Relaxed structures: Im-3m Ra(110) on P63/mmc Ti2AlN(0001)

4 cells of Ra(110) on 10 of Ti2AlN(0001), with [001] along [1-100]; the film is strained by +1.2% and −0.8% in the plane and +0.4% along its normal. The learned potential PET-MAD placed the film on the substrate, for up to three pairs of terminations. DFT then relaxed up to 6 Å on each side of the interface, with the rest of the substrate held and the rest of the film rigid, and the same atoms of each slab alone.

The strained slab of Im-3m Ra(110) alone (Ra16), relaxed in r2SCAN+rVV10:
16
Lattice="0 5.1531 0 -14.8756 0 0 0 0 25.6" pbc="T T F"
Ra -12.271 0.839 7.114
Ra -4.833 0.839 7.114
Ra -8.552 3.416 7.114
Ra -1.115 3.416 7.114
Ra -9.028 0.836 10.833
Ra -1.591 0.836 10.833
Ra -12.747 3.412 10.833
Ra -5.31 3.412 10.833
Ra -12.754 0.824 14.552
Ra -5.316 0.824 14.552
Ra -9.035 3.4 14.552
Ra -1.597 3.4 14.552
Ra -8.977 0.834 18.486
Ra -1.539 0.834 18.486
Ra -12.696 3.411 18.486
Ra -5.258 3.411 18.486

The interface (Al20N20Ra16Ti40), relaxed in r2SCAN+rVV10:
96
Lattice="0 5.1531 0 -14.8756 0 0 0 0 40.32" pbc="T T F"
Ti -11.9 1.714 7.274
Ti -8.925 1.714 7.274
Ti -5.949 1.714 7.274
Ti -2.974 1.714 7.274
Ti 0.001 1.714 7.274
Ti -13.387 4.29 7.274
Ti -10.412 4.29 7.274
Ti -7.437 4.29 7.274
Ti -4.462 4.29 7.274
Ti -1.487 4.29 7.274
N -11.9 0.001 8.431
N -8.925 0.001 8.431
N -5.95 0.001 8.431
N -2.975 0.001 8.431
N 0 0.001 8.431
N -13.388 2.577 8.431
N -10.413 2.577 8.431
N -7.438 2.577 8.431
N -4.463 2.577 8.431
N -1.488 2.577 8.431
Ti -13.387 0.857 9.584
Ti -10.412 0.857 9.584
Ti -7.437 0.857 9.584
Ti -4.461 0.857 9.584
Ti -1.486 0.857 9.584
Ti -11.899 3.434 9.584
Ti -8.924 3.434 9.584
Ti -5.949 3.434 9.584
Ti -2.974 3.434 9.584
Ti 0.001 3.434 9.584
Al -11.9 1.718 11.805
Al -8.925 1.718 11.805
Al -5.95 1.718 11.805
Al -2.975 1.718 11.805
Al 0 1.718 11.805
Al -13.388 4.294 11.805
Al -10.413 4.294 11.805
Al -7.438 4.294 11.805
Al -4.463 4.294 11.805
Al -1.488 4.294 11.805
Ti -13.389 0.856 14.028
Ti -10.415 0.855 14.024
Ti -7.437 0.85 14.019
Ti -4.459 0.851 14.026
Ti -1.486 0.854 14.029
Ti -11.901 3.427 14.02
Ti -8.923 3.432 14.024
Ti -5.949 3.433 14.027
Ti -2.975 3.431 14.028
Ti -0.002 3.427 14.027
N -0.001 0.002 15.196
N -13.387 2.567 15.2
N -10.414 2.574 15.19
N -7.437 2.571 15.192
N -4.462 2.579 15.195
N -1.488 2.567 15.205
N -11.9 5.146 15.194
N -8.924 5.15 15.19
N -5.95 5.144 15.199
N -2.974 5.144 15.204
Ti -8.928 1.716 16.348
Ti -5.944 1.715 16.338
Ti -13.395 4.292 16.34
Ti -14.874 1.71 16.388
Ti -11.891 1.706 16.37
Ti -2.989 1.711 16.358
Ti -10.41 4.292 16.352
Ti -7.446 4.282 16.371
Ti -4.464 4.288 16.385
Ti -1.474 4.288 16.357
Al -7.399 0.894 18.459
Al -11.95 3.465 18.466
Al -1.611 0.88 18.567
Al -2.857 3.459 18.559
Al -10.361 0.801 18.699
Al -4.519 0.762 18.698
Al -13.296 0.859 18.654
Al -14.829 3.334 18.695
Al -8.968 3.382 18.7
Al -6.03 3.43 18.657
Ra -7.813 0.362 21.673
Ra -0.336 0.382 21.695
Ra -11.48 2.936 21.68
Ra -4.096 2.96 21.695
Ra -11.693 0.265 25.475
Ra -4.245 0.274 25.494
Ra -7.97 2.839 25.475
Ra -0.53 2.853 25.494
Ra -7.979 0.262 29.168
Ra -0.541 0.262 29.168
Ra -11.698 2.838 29.168
Ra -4.26 2.838 29.168
Ra -11.639 0.273 33.102
Ra -4.202 0.273 33.102
Ra -7.921 2.849 33.102
Ra -0.483 2.849 33.102
